Relaxed structures from a DFT study of SiHF2 adsorbed on Ni-terminated δ-Ni2Si(100) (axes b < a < c)

They can include metastable forms and reference structures, such as a clean host or a free molecule. Learned potentials proposed many of the starting structures, and made any amorphous part.

A slab (F2HNi48Si25), relaxed in rev-vdW-DF2 with the first 32 atoms held:
76
Lattice="10.2355 0 0 -0.551 10.2207 0 0 0 22.5" pbc="T T F"
Ni 0.311 1.679 6
Ni 7.85 4.234 6
Ni 5.154 6.789 6
Ni 2.457 9.344 6
Ni 4.737 0.949 6.646
Ni 2.041 3.504 6.646
Ni 9.58 6.059 6.646
Ni 6.883 8.614 6.646
Si 9.008 0.055 6.872
Si 6.311 2.61 6.872
Si 3.615 5.165 6.872
Si 0.918 7.72 6.872
Si 2.542 1.332 7.232
Si -0.155 3.887 7.232
Si 7.384 6.443 7.232
Si 4.687 8.998 7.232
Ni 8.507 2.226 7.459
Ni 5.81 4.782 7.459
Ni 3.114 7.337 7.459
Ni 0.417 9.892 7.459
Ni 6.777 0.401 8.104
Ni 4.081 2.956 8.104
Ni 1.384 5.511 8.104
Ni 8.923 8.067 8.104
Ni 0.762 2.154 8.508
Ni 8.3 4.709 8.508
Ni 5.604 7.264 8.508
Ni 2.907 9.819 8.508
Ni 9.268 0.329 9.154
Ni 6.571 2.884 9.154
Ni 3.874 5.439 9.154
Ni 1.178 7.994 9.154
Si 9.843 6.326 9.323
Si 7.135 8.892 9.323
Si 4.986 1.228 9.357
Si 2.306 3.767 9.357
Si 8.733 2.477 9.784
Si 6.039 5.023 9.788
Si 3.352 7.577 9.784
Si 0.652 10.14 9.755
Ni 0.084 4.131 9.932
Ni 7.629 6.701 9.908
Ni 4.918 9.249 9.932
Ni 2.772 1.575 9.963
Ni 7.168 0.867 10.528
Ni 4.504 3.403 10.545
Ni 1.829 5.927 10.528
Ni 9.365 8.534 10.594
Ni 0.334 1.671 11.048
Ni 7.893 4.304 11.045
Ni 5.221 6.835 11.045
Ni 2.448 9.367 11.048
Ni 4.697 0.906 11.592
Ni 2.001 3.461 11.592
Ni 9.556 6.06 11.553
Ni 6.885 8.591 11.553
Si 8.943 0.024 12.095
Si 0.89 7.654 12.095
Ni 8.459 2.23 12.203
Ni 5.79 4.761 12.23
Si 7.382 6.441 12.248
Ni 3.12 7.289 12.203
Si 2.507 1.295 12.318
Si 6.218 2.535 12.277
Si -0.177 3.88 12.261
Si 3.545 5.067 12.277
Si 4.681 8.975 12.261
Ni 0.385 9.858 12.384
Ni 6.76 0.359 12.875
Ni 4.034 2.907 12.905
Ni 1.343 5.492 12.875
Ni 8.907 8.05 12.998
Si -0.157 9.285 14.476
H 8.902 8.049 14.591
F 9.957 0.188 15.405
F 0.999 8.665 15.402

A slab (F2HNi48Si25), relaxed in rev-vdW-DF2 with the first 32 atoms held:
76
Lattice="10.2355 0 0 -0.551 10.2207 0 0 0 22.5" pbc="T T F"
Ni 0.311 1.679 6
Ni 7.85 4.234 6
Ni 5.154 6.789 6
Ni 2.457 9.344 6
Ni 4.737 0.949 6.646
Ni 2.041 3.504 6.646
Ni 9.58 6.059 6.646
Ni 6.883 8.614 6.646
Si 9.008 0.055 6.872
Si 6.311 2.61 6.872
Si 3.615 5.165 6.872
Si 0.918 7.72 6.872
Si 2.542 1.332 7.232
Si -0.155 3.887 7.232
Si 7.384 6.443 7.232
Si 4.687 8.998 7.232
Ni 8.507 2.226 7.459
Ni 5.81 4.782 7.459
Ni 3.114 7.337 7.459
Ni 0.417 9.892 7.459
Ni 6.777 0.401 8.104
Ni 4.081 2.956 8.104
Ni 1.384 5.511 8.104
Ni 8.923 8.067 8.104
Ni 0.762 2.154 8.508
Ni 8.3 4.709 8.508
Ni 5.604 7.264 8.508
Ni 2.907 9.819 8.508
Ni 9.268 0.329 9.154
Ni 6.571 2.884 9.154
Ni 3.874 5.439 9.154
Ni 1.178 7.994 9.154
Si 4.99 1.226 9.323
Si 7.147 8.881 9.323
Si 2.289 3.783 9.357
Si 9.845 6.323 9.357
Si 8.742 2.474 9.755
Si 6.037 5.032 9.784
Si 3.343 7.578 9.788
Si 0.655 10.132 9.784
Ni 2.772 1.584 9.932
Ni 7.623 6.686 9.932
Ni 4.932 9.256 9.908
Ni 0.075 4.13 9.963
Ni 4.471 3.423 10.528
Ni 1.807 5.958 10.545
Ni 9.367 8.482 10.528
Ni 7.22 0.868 10.594
Ni 0.301 1.701 11.048
Ni 7.873 4.225 11.048
Ni 5.196 6.859 11.045
Ni 2.524 9.39 11.045
Ni 4.739 0.925 11.553
Ni 2 3.461 11.592
Ni 9.539 6.016 11.592
Ni 6.86 8.615 11.554
Si 6.246 2.579 12.094
Si 8.429 10.209 12.097
Ni 5.762 4.785 12.203
Ni 3.094 7.315 12.23
Si 4.685 8.996 12.248
Ni 0.423 9.844 12.203
Si 2.535 1.309 12.261
Si -0.19 3.85 12.318
Si 3.521 5.09 12.277
Si 7.362 6.435 12.261
Si 0.848 7.622 12.277
Ni 8.475 2.193 12.386
Ni 4.064 2.914 12.875
Ni 1.337 5.462 12.905
Ni 8.882 8.047 12.876
Ni 6.76 0.385 12.999
Si 7.929 1.624 14.477
H 6.755 0.386 14.592
F 9.083 1.009 15.409
F 7.251 2.749 15.4

A slab (F2HNi48Si25), relaxed in rev-vdW-DF2 with the first 32 atoms held:
76
Lattice="10.2355 0 0 -0.551 10.2207 0 0 0 22.5" pbc="T T F"
Ni 0.311 1.679 6
Ni 7.85 4.234 6
Ni 5.154 6.789 6
Ni 2.457 9.344 6
Ni 4.737 0.949 6.646
Ni 2.041 3.504 6.646
Ni 9.58 6.059 6.646
Ni 6.883 8.614 6.646
Si 9.008 0.055 6.872
Si 6.311 2.61 6.872
Si 3.615 5.165 6.872
Si 0.918 7.72 6.872
Si 2.542 1.332 7.232
Si -0.155 3.887 7.232
Si 7.384 6.443 7.232
Si 4.687 8.998 7.232
Ni 8.507 2.226 7.459
Ni 5.81 4.782 7.459
Ni 3.114 7.337 7.459
Ni 0.417 9.892 7.459
Ni 6.777 0.401 8.104
Ni 4.081 2.956 8.104
Ni 1.384 5.511 8.104
Ni 8.923 8.067 8.104
Ni 0.762 2.154 8.508
Ni 8.3 4.709 8.508
Ni 5.604 7.264 8.508
Ni 2.907 9.819 8.508
Ni 9.268 0.329 9.154
Ni 6.571 2.884 9.154
Ni 3.874 5.439 9.154
Ni 1.178 7.994 9.154
Si 2.303 3.777 9.343
Si 9.846 6.329 9.349
Si 7.134 8.884 9.273
Si 4.993 1.223 9.362
Si 8.735 2.472 9.784
Si 6.032 5.014 9.796
Si 3.334 7.572 9.792
Si 0.644 10.123 9.791
Ni 2.775 1.577 9.93
Ni 0.085 4.134 9.928
Ni 7.617 6.684 9.901
Ni 4.917 9.24 9.929
Ni 7.171 0.866 10.517
Ni 4.498 3.391 10.543
Ni 1.801 5.947 10.546
Ni 9.348 8.48 10.581
Ni 0.35 1.72 11.047
Ni 7.903 4.283 11.034
Ni 2.502 9.397 11.034
Ni 5.165 6.806 11.075
Ni 6.862 8.581 11.467
Ni 4.74 0.906 11.603
Ni 2.027 3.484 11.572
Ni 9.545 6.052 11.585
Si 8.994 0.042 12.02
Ni 8.461 2.218 12.226
Ni 5.801 4.717 12.227
Si 7.353 6.417 12.213
Ni 3.049 7.318 12.23
Ni 0.42 9.857 12.234
Si 2.534 1.32 12.258
Si 6.233 2.487 12.331
Si -0.169 3.871 12.254
Si 3.564 5.106 12.272
Si 0.803 7.634 12.331
Si 4.663 8.954 12.255
Ni 6.836 0.228 12.895
Ni 4.038 2.921 12.909
Ni 1.353 5.46 12.901
Ni 8.786 8.103 12.971
Si 7.31 9.116 14.438
H 8.743 8.137 14.519
F 6.321 8.08 15.181
F 7.826 10.085 15.621

A slab (F2HNi48Si25), relaxed in rev-vdW-DF2 with the first 32 atoms held:
76
Lattice="10.2355 0 0 -0.551 10.2207 0 0 0 22.5" pbc="T T F"
Ni 0.311 1.679 6
Ni 7.85 4.234 6
Ni 5.154 6.789 6
Ni 2.457 9.344 6
Ni 4.737 0.949 6.646
Ni 2.041 3.504 6.646
Ni 9.58 6.059 6.646
Ni 6.883 8.614 6.646
Si 9.008 0.055 6.872
Si 6.311 2.61 6.872
Si 3.615 5.165 6.872
Si 0.918 7.72 6.872
Si 2.542 1.332 7.232
Si -0.155 3.887 7.232
Si 7.384 6.443 7.232
Si 4.687 8.998 7.232
Ni 8.507 2.226 7.459
Ni 5.81 4.782 7.459
Ni 3.114 7.337 7.459
Ni 0.417 9.892 7.459
Ni 6.777 0.401 8.104
Ni 4.081 2.956 8.104
Ni 1.384 5.511 8.104
Ni 8.923 8.067 8.104
Ni 0.762 2.154 8.508
Ni 8.3 4.709 8.508
Ni 5.604 7.264 8.508
Ni 2.907 9.819 8.508
Ni 9.268 0.329 9.154
Ni 6.571 2.884 9.154
Ni 3.874 5.439 9.154
Ni 1.178 7.994 9.154
Si 4.999 1.222 9.343
Si 2.307 3.774 9.349
Si 9.83 6.329 9.273
Si 7.138 8.889 9.362
Si 8.729 2.459 9.796
Si 6.03 5.017 9.792
Si 3.341 7.568 9.79
Si 0.645 10.137 9.784
Ni 2.781 1.579 9.928
Ni 0.078 4.129 9.902
Ni 7.613 6.685 9.929
Ni 4.92 9.243 9.93
Ni 7.194 0.835 10.543
Ni 4.498 3.392 10.546
Ni 9.317 8.531 10.517
Ni 1.809 5.925 10.581
Ni 0.364 1.728 11.033
Ni 5.199 6.842 11.034
Ni 2.496 9.385 11.046
Ni 7.862 4.25 11.075
Ni 9.558 6.025 11.467
Ni 4.724 0.929 11.571
Ni 2.005 3.496 11.586
Ni 6.886 8.571 11.604
Si 0.903 7.708 12.016
Ni 8.498 2.161 12.226
Si -0.186 3.862 12.215
Ni 5.745 4.764 12.23
Ni 3.116 7.303 12.233
Ni 0.371 9.884 12.227
Si 2.528 1.316 12.254
Si 6.261 2.551 12.271
Si 3.499 5.08 12.329
Si 7.361 6.399 12.255
Si 4.68 8.986 12.258
Si 8.379 10.152 12.333
Ni 6.734 0.366 12.91
Ni 4.05 2.905 12.9
Ni 8.983 7.895 12.895
Ni 1.247 5.548 12.97
Si -0.212 6.578 14.443
H 1.206 5.584 14.519
F 9.036 5.557 15.208
F 0.322 7.558 15.607

A slab (F2HNi48Si25), relaxed in rev-vdW-DF2 with the first 32 atoms held:
76
Lattice="10.2355 0 0 -0.551 10.2207 0 0 0 22.5" pbc="T T F"
Ni 0.311 1.679 6
Ni 7.85 4.234 6
Ni 5.154 6.789 6
Ni 2.457 9.344 6
Ni 4.737 0.949 6.646
Ni 2.041 3.504 6.646
Ni 9.58 6.059 6.646
Ni 6.883 8.614 6.646
Si 9.008 0.055 6.872
Si 6.311 2.61 6.872
Si 3.615 5.165 6.872
Si 0.918 7.72 6.872
Si 2.542 1.332 7.232
Si -0.155 3.887 7.232
Si 7.384 6.443 7.232
Si 4.687 8.998 7.232
Ni 8.507 2.226 7.459
Ni 5.81 4.782 7.459
Ni 3.114 7.337 7.459
Ni 0.417 9.892 7.459
Ni 6.777 0.401 8.104
Ni 4.081 2.956 8.104
Ni 1.384 5.511 8.104
Ni 8.923 8.067 8.104
Ni 0.762 2.154 8.508
Ni 8.3 4.709 8.508
Ni 5.604 7.264 8.508
Ni 2.907 9.819 8.508
Ni 9.268 0.329 9.154
Ni 6.571 2.884 9.154
Ni 3.874 5.439 9.154
Ni 1.178 7.994 9.154
Si 2.304 3.771 9.323
Si 9.832 6.337 9.323
Si 5.003 1.212 9.357
Si 7.132 8.893 9.357
Si 8.736 2.468 9.788
Si 6.048 5.021 9.784
Si 3.349 7.585 9.755
Si 0.644 10.142 9.784
Ni 2.781 1.575 9.932
Ni 0.09 4.146 9.908
Ni 7.614 6.694 9.932
Ni 4.917 9.24 9.963
Ni 7.2 0.848 10.545
Ni 4.525 3.372 10.528
Ni 9.314 8.533 10.528
Ni 1.827 5.979 10.594
Ni 0.354 1.748 11.045
Ni 7.917 4.28 11.045
Ni 5.144 6.811 11.048
Ni 2.48 9.336 11.048
Ni 4.697 0.906 11.592
Ni 2.017 3.505 11.553
Ni 9.581 6.036 11.553
Ni 6.842 8.572 11.592
Si 3.587 5.099 12.095
Si 0.853 7.689 12.094
Ni 8.486 2.205 12.23
Si -0.157 3.885 12.247
Ni 5.816 4.733 12.203
Ni 0.369 9.895 12.203
Si 2.519 1.325 12.261
Si 6.241 2.512 12.277
Si 7.378 6.42 12.261
Si 4.652 8.961 12.318
Si 8.363 10.2 12.277
Ni 3.082 7.303 12.384
Ni 6.731 0.352 12.906
Ni 4.039 2.937 12.875
Ni 8.906 8.024 12.875
Ni 1.368 5.495 12.999
Si 2.54 6.732 14.476
H 1.365 5.495 14.592
F 3.698 6.117 15.402
F 1.865 7.856 15.403
